Relaxed structures: Fmmm Cs2P3(001) on P63mc AlN(10-10)

2 cells of Cs2P3(001) on 6 of AlN(10-10), with [100] along [1-210]; the film is strained by −0.3% and −1.2% in the plane and +0.5% along its normal. The learned potential PET-MAD placed the film on the substrate, for up to three pairs of terminations. DFT then relaxed up to 6 Å on each side of the interface, with the rest of the substrate held and the rest of the film rigid, and the same atoms of each slab alone.

The interface (84 Al, 24 Cs, 84 N and 36 P atoms), relaxed in r2SCAN+rVV10:
228
Lattice="9.3047 0 0 0 9.9436 0 0 0 56" pbc="T T F"
N 3.1 3.088 7.008
N 6.202 3.088 7.008
N 9.303 3.088 7.008
N 3.1 8.06 7.008
N 6.202 8.06 7.008
N 9.303 8.06 7.008
Al 3.099 4.838 7.204
Al 6.2 4.838 7.204
Al 9.302 4.838 7.204
Al 3.099 9.81 7.204
Al 6.2 9.81 7.204
Al 9.302 9.81 7.204
N 1.548 0.605 7.837
N 4.65 0.605 7.837
N 7.751 0.605 7.837
Al 1.55 2.504 7.774
Al 4.652 2.504 7.774
Al 7.753 2.504 7.774
N 1.548 5.576 7.837
N 4.65 5.576 7.837
N 7.751 5.576 7.837
Al 1.55 7.476 7.774
Al 4.652 7.476 7.774
Al 7.753 7.476 7.774
N 1.55 3.065 9.648
N 4.651 3.065 9.648
N 7.753 3.065 9.648
N 1.55 8.037 9.648
N 4.651 8.037 9.648
N 7.753 8.037 9.648
Al 1.55 4.949 9.684
Al 4.651 4.949 9.684
Al 7.753 4.949 9.684
Al 1.55 9.921 9.684
Al 4.651 9.921 9.684
Al 7.753 9.921 9.684
N 3.1 0.586 10.534
N 6.202 0.586 10.534
N 9.303 0.586 10.534
Al 3.1 2.49 10.53
Al 6.202 2.49 10.53
Al 9.304 2.49 10.53
N 3.1 5.558 10.534
N 6.202 5.558 10.534
N 9.303 5.558 10.534
Al 3.1 7.461 10.53
Al 6.202 7.461 10.53
Al 9.304 7.461 10.53
N 0 3.066 12.328
N 3.102 3.066 12.328
N 6.203 3.066 12.328
Al 0 4.963 12.328
Al 3.102 4.963 12.328
Al 6.203 4.963 12.328
N 0 8.038 12.328
N 3.102 8.038 12.328
N 6.203 8.038 12.328
Al 0 9.935 12.328
Al 3.102 9.935 12.328
Al 6.203 9.935 12.328
N 1.551 0.58 13.224
N 4.652 0.58 13.224
N 7.754 0.58 13.224
Al 1.551 2.478 13.224
Al 4.652 2.478 13.224
Al 7.754 2.478 13.224
N 1.551 5.552 13.224
N 4.652 5.552 13.224
N 7.754 5.552 13.224
Al 1.551 7.449 13.224
Al 4.652 7.449 13.224
Al 7.754 7.449 13.224
N 1.551 3.066 15.014
N 4.652 3.066 15.014
N 7.754 3.066 15.014
Al 1.551 4.963 15.014
Al 4.652 4.963 15.014
Al 7.754 4.963 15.014
N 1.551 8.038 15.014
N 4.652 8.038 15.014
N 7.754 8.038 15.014
Al 1.551 9.935 15.014
Al 4.652 9.935 15.014
Al 7.754 9.935 15.014
N 0 0.58 15.91
N 3.102 0.58 15.91
N 6.203 0.58 15.91
Al 0 2.478 15.91
Al 3.102 2.478 15.91
Al 6.203 2.478 15.91
N 0 5.552 15.91
N 3.102 5.552 15.91
N 6.203 5.552 15.91
Al 0 7.449 15.91
Al 3.102 7.449 15.91
Al 6.203 7.449 15.91
N 0 3.066 17.7
N 3.102 3.066 17.7
N 6.203 3.066 17.7
Al 0 4.963 17.7
Al 3.102 4.963 17.7
Al 6.203 4.963 17.7
N 0 8.038 17.7
N 3.102 8.038 17.7
N 6.203 8.038 17.7
Al 0 9.935 17.7
Al 3.102 9.935 17.7
Al 6.203 9.935 17.7
N 1.551 0.58 18.596
N 4.652 0.58 18.596
N 7.754 0.58 18.596
Al 1.551 2.478 18.596
Al 4.652 2.478 18.596
Al 7.754 2.478 18.596
N 1.551 5.552 18.596
N 4.652 5.552 18.596
N 7.754 5.552 18.596
Al 1.551 7.449 18.596
Al 4.652 7.449 18.596
Al 7.754 7.449 18.596
Al 1.55 0.002 20.4
Al 4.654 0.002 20.398
Al 7.755 0.005 20.406
N 1.549 3.072 20.392
N 4.65 3.071 20.395
N 7.757 3.07 20.394
Al 1.552 4.975 20.399
Al 4.65 4.977 20.406
Al 7.752 4.974 20.399
N 1.553 8.042 20.394
N 4.651 8.042 20.391
N 7.752 8.043 20.392
N 0.004 0.581 21.291
N 3.102 0.584 21.279
N 6.2 0.581 21.288
Al 0.004 2.465 21.26
Al 3.095 2.471 21.256
Al 6.205 2.466 21.251
N 0 5.553 21.28
N 3.096 5.551 21.292
N 6.205 5.553 21.285
Al 3.104 7.435 21.258
Al 6.2 7.44 21.256
Al 9.303 7.441 21.252
Al 3.105 0.028 23.13
N 0.004 3.094 23.105
N 3.087 3.093 23.095
N 6.212 3.097 23.085
Al 9.303 5 23.134
N 3.112 8.068 23.098
N 6.191 8.066 23.09
N 9.303 8.066 23.084
Al 0.007 0.02 23.167
Al 6.198 0.022 23.163
Al 3.091 4.993 23.17
Al 6.207 4.997 23.155
Al 7.755 2.346 23.74
Al 4.653 2.383 23.732
Al 1.549 2.358 23.791
Al 1.551 7.343 23.754
Al 4.657 7.315 23.772
Al 7.745 7.354 23.752
N 1.566 0.593 23.946
N 4.645 0.625 23.937
N 7.754 0.597 23.921
N 1.535 5.582 23.948
N 4.651 5.559 23.919
N 7.76 5.589 23.932
Cs 3.45 0.025 26.806
Cs 8.912 5.352 26.852
P 1.497 2.651 28.12
P 6.149 7.636 28.095
P 3.35 2.699 29.2
P 8.95 2.666 29.199
P 4.306 7.594 29.201
P 7.991 7.724 29.204
Cs 6.171 0.568 30.226
Cs 6.123 4.79 30.231
Cs 1.553 5.528 30.319
Cs 1.442 9.768 30.313
P 3.349 2.618 31.348
P 8.948 2.725 31.348
P 7.998 7.613 31.346
P 4.298 7.679 31.345
P 1.496 2.684 32.446
P 6.148 7.656 32.446
Cs 3.823 0.194 34.05
Cs 8.474 0.195 34.048
Cs 3.821 5.167 34.048
Cs 8.476 5.166 34.05
P 6.15 2.685 35.651
P 1.497 7.657 35.651
P 4.303 2.677 36.741
P 7.999 2.681 36.739
P 8.955 7.649 36.741
P 3.347 7.653 36.739
Cs 1.493 0.571 37.811
Cs 1.503 4.791 37.812
Cs 6.146 5.542 37.811
Cs 6.156 9.763 37.812
P 4.3 2.675 38.886
P 7.997 2.683 38.884
P 8.952 7.646 38.886
P 3.345 7.655 38.884
P 6.148 2.684 39.972
P 1.496 7.656 39.972
Cs 3.821 0.195 41.573
Cs 8.476 0.194 41.575
Cs 3.823 5.166 41.575
Cs 8.474 5.167 41.573
P 1.497 2.685 43.177
P 6.15 7.657 43.177
P 3.348 2.648 44.268
P 8.953 2.691 44.271
P 8.001 7.62 44.268
P 4.301 7.663 44.271
Cs 6.195 0.576 45.329
Cs 6.115 4.778 45.324
Cs 1.542 5.547 45.329
Cs 1.462 9.749 45.324
P 3.337 2.677 46.41
P 8.959 2.682 46.414
P 7.989 7.649 46.41
P 4.307 7.654 46.414
P 1.496 2.671 47.491
P 6.149 7.643 47.491
Cs 3.831 0.187 48.883
Cs 8.483 5.158 48.883

The strained slab of Fmmm Cs2P3(001) alone (24 Cs and 36 P atoms), relaxed in r2SCAN+rVV10:
60
Lattice="9.3047 0 0 0 9.9436 0 0 0 35.84" pbc="T T F"
Cs 3.808 0.197 6.95
Cs 8.461 5.169 6.956
P 1.478 2.677 8.216
P 6.129 7.644 8.216
P 3.332 2.705 9.314
P 8.93 2.661 9.313
P 4.277 7.645 9.314
P 7.983 7.688 9.313
Cs 6.189 0.559 10.416
Cs 6.072 4.808 10.411
Cs 1.538 5.53 10.408
Cs 1.42 9.78 10.418
P 3.332 2.621 11.465
P 8.929 2.748 11.464
P 7.983 7.582 11.463
P 4.276 7.708 11.465
P 1.479 2.691 12.557
P 6.131 7.662 12.557
Cs 3.806 0.201 14.161
Cs 8.457 0.202 14.159
Cs 3.804 5.174 14.159
Cs 8.459 5.173 14.161
P 6.133 2.692 15.762
P 1.48 7.664 15.762
P 7.982 2.688 16.85
P 3.33 7.659 16.85
P 4.285 2.683 16.851
P 8.938 7.655 16.851
Cs 1.476 0.577 17.922
Cs 1.486 4.798 17.923
Cs 6.129 5.549 17.922
Cs 6.139 9.77 17.923
P 4.282 2.681 18.997
P 7.98 2.69 18.995
P 3.328 7.661 18.995
P 8.935 7.653 18.997
P 6.131 2.691 20.082
P 1.479 7.662 20.082
Cs 3.804 0.202 21.684
Cs 8.459 0.201 21.686
Cs 3.806 5.173 21.686
Cs 8.457 5.174 21.684
P 1.48 2.692 23.288
P 6.133 7.664 23.288
P 3.331 2.655 24.378
P 8.936 2.698 24.381
P 7.983 7.627 24.378
P 4.284 7.669 24.381
Cs 6.178 0.582 25.439
Cs 6.098 4.784 25.435
Cs 1.525 5.554 25.439
Cs 1.445 9.756 25.435
P 3.32 2.683 26.521
P 8.942 2.689 26.525
P 4.29 7.66 26.525
P 7.972 7.655 26.521
P 1.479 2.678 27.602
P 6.132 7.65 27.602
Cs 3.814 0.193 28.994
Cs 8.466 5.165 28.994
